Relaxed surfaces of Mg4TeSe3 (R3m)

Miller indices refer to the conventional cell with roughly a = 4.3 Å, c = 42.5 Å. A slab's termination, or an adsorbate's site, needn't be the most stable one. Unless it was free, the lattice is the bulk crystal's, which may come from another functional.

A (11-20) slab (20 Mg, 15 Se and 5 Te atoms), relaxed in r2SCAN+rVV10:
40
Lattice="7.4103 0 0 2.4701 14.0078 0 0 0 22.8767" pbc="T T F"
Te 7.309 12.942 6.664
Se 7.421 2.573 7.107
Se 4.947 9.31 7.148
Se 2.489 5.936 7.159
Mg 7.162 0.113 7.354
Mg 7.145 10.389 7.628
Mg 2.252 3.517 7.665
Mg 4.731 6.893 7.674
Mg 6.308 13.874 9.079
Te 3.761 12.848 9.19
Se 3.833 2.435 9.328
Mg 6.289 3.277 9.277
Mg 1.321 6.715 9.283
Se 8.696 9.299 9.329
Mg 3.761 10.066 9.263
Se 6.289 5.851 9.371
Se 7.521 2.483 11.438
Mg 2.587 3.269 11.438
Se 2.544 5.868 11.438
Mg 5.007 6.695 11.438
Se 4.971 9.281 11.438
Mg 7.448 10.082 11.438
Te 7.431 12.878 11.438
Mg 2.58 13.919 11.438
Se 3.833 2.435 13.548
Se 6.289 5.851 13.505
Se 8.696 9.299 13.548
Mg 6.289 3.277 13.6
Mg 1.321 6.715 13.594
Mg 3.761 10.066 13.613
Te 3.761 12.848 13.686
Mg 6.308 13.874 13.798
Mg 2.252 3.517 15.212
Mg 4.731 6.893 15.203
Mg 7.145 10.389 15.249
Mg 7.162 0.113 15.523
Se 2.489 5.936 15.717
Se 4.947 9.31 15.729
Se 7.421 2.573 15.769
Te 7.309 12.942 16.213

A (1 0 -1 16) slab (20 Mg, 15 Se and 5 Te atoms), relaxed in r2SCAN+rVV10 with the first 8 atoms held:
40
Lattice="4.2783 0 0 0 24.222 0 0 0 23.2224" pbc="T T F"
Mg 0 6.048 11.445
Se 2.139 10.555 11.495
Mg 0 12.024 11.558
Se 2.139 16.532 11.606
Te 2.139 4.387 11.652
Mg 0 18.003 11.666
Se 2.139 22.511 11.714
Mg 0 23.98 11.777
Te 2.139 21.972 6.961
Se 2.139 4.499 7.192
Se 2.139 10.529 7.28
Se 2.139 16.556 7.363
Mg 0 23.451 7.571
Mg 0 5.676 7.728
Mg 0 11.713 7.813
Mg 0 17.745 7.88
Mg 2.139 2.985 9.231
Te 0 1.247 9.396
Se 0 7.589 9.389
Mg 2.139 9.06 9.354
Mg 2.139 15.074 9.433
Se 0 13.601 9.501
Mg 2.139 20.992 9.569
Se 0 19.557 9.66
Se 0 13.614 13.583
Mg 2.139 15.053 13.712
Se 0 1.275 13.848
Te 0 7.558 13.776
Mg 2.139 9.29 13.8
Se 0 19.498 13.773
Mg 2.139 20.965 13.827
Mg 2.139 2.737 13.955
Mg 0 17.567 15.415
Mg 0 5.392 15.457
Mg 0 12.017 15.523
Mg 0 23.551 15.482
Se 2.139 16.364 15.898
Se 2.139 4.206 16.015
Se 2.139 22.36 15.963
Te 2.139 10.599 16.249

A (11-23) slab (20 Mg, 15 Se and 5 Te atoms), relaxed in r2SCAN+rVV10 with the first 16 atoms held:
40
Lattice="7.4103 0 0 -1.235 14.1702 0 0 0 24.4737" pbc="T T F"
Se 2.47 5.223 10.341
Mg 4.94 6.015 10.462
Se 4.94 8.554 10.849
Mg 0 9.342 10.97
Te 0 12.089 11.389
Mg 2.47 13.206 11.56
Se 3.705 1.572 11.947
Mg 6.175 2.361 12.068
Se 6.175 4.9 12.455
Mg 1.235 5.692 12.576
Se 1.235 8.231 12.964
Mg 3.705 9.019 13.084
Te 3.705 11.767 13.504
Mg 6.175 12.883 13.674
Se 0 1.249 14.062
Mg 2.47 2.038 14.182
Te -0.305 13.152 6.566
Mg 2.004 14.035 7.409
Se 3.699 2.313 7.699
Mg 5.989 3.002 8.331
Se 6.107 5.507 8.269
Se 1.125 8.935 8.749
Mg 0.904 6.471 8.799
Te 3.654 12.546 9.141
Mg -1.101 13.414 9.074
Mg 3.351 9.854 9.317
Mg 2.484 2.658 9.865
Se 0.067 1.749 9.966
Se 2.379 4.688 14.684
Mg 5.007 5.288 14.684
Se 4.86 7.843 15.004
Mg 2.472 7.303 15.323
Mg -0.241 8.994 15.298
Mg 2.057 12.703 15.475
Mg 5.772 1.827 15.87
Te -0.332 11.62 16.009
Se 3.502 0.913 16.205
Mg 0.572 5.219 16.543
Se 5.813 4.135 16.793
Se 0.891 7.606 17.137

A (1 0 -1 10) slab (16 Mg, 12 Se and 4 Te atoms), relaxed in r2SCAN+rVV10 with the first 14 atoms held:
32
Lattice="4.2783 0 0 0 18.6749 0 0 0 24.5329" pbc="T T F"
Se 0 13.515 10.116
Mg 0 5.794 10.337
Mg 2.139 14.93 10.515
Se 2.139 10.17 11.418
Te 0 0.79 11.456
Mg 2.139 2.454 11.636
Mg 0 11.589 11.815
Se 0 6.829 12.718
Se 2.139 15.965 12.895
Mg 2.139 8.244 13.117
Mg 0 17.38 13.294
Te 2.139 3.24 14.236
Se 0 12.621 14.198
Mg 0 4.904 14.415
Se 0 1.83 7.305
Se 2.139 11.047 7.298
Mg 2.139 2.838 8.012
Mg 0 12.053 8.015
Te 2.139 16.692 8.45
Se 0 7.679 8.735
Mg 0 18.324 8.659
Mg 2.139 9.011 8.84
Se 2.139 4.39 10.069
Mg 2.139 14.016 14.556
Mg 2.139 0.796 15.231
Mg 0 10.451 15.314
Se 2.139 9.187 15.644
Se 0 18.25 15.806
Mg 2.139 6.954 16.85
Mg 0 15.901 16.796
Se 2.139 14.681 17.051
Te 0 5.463 17.223
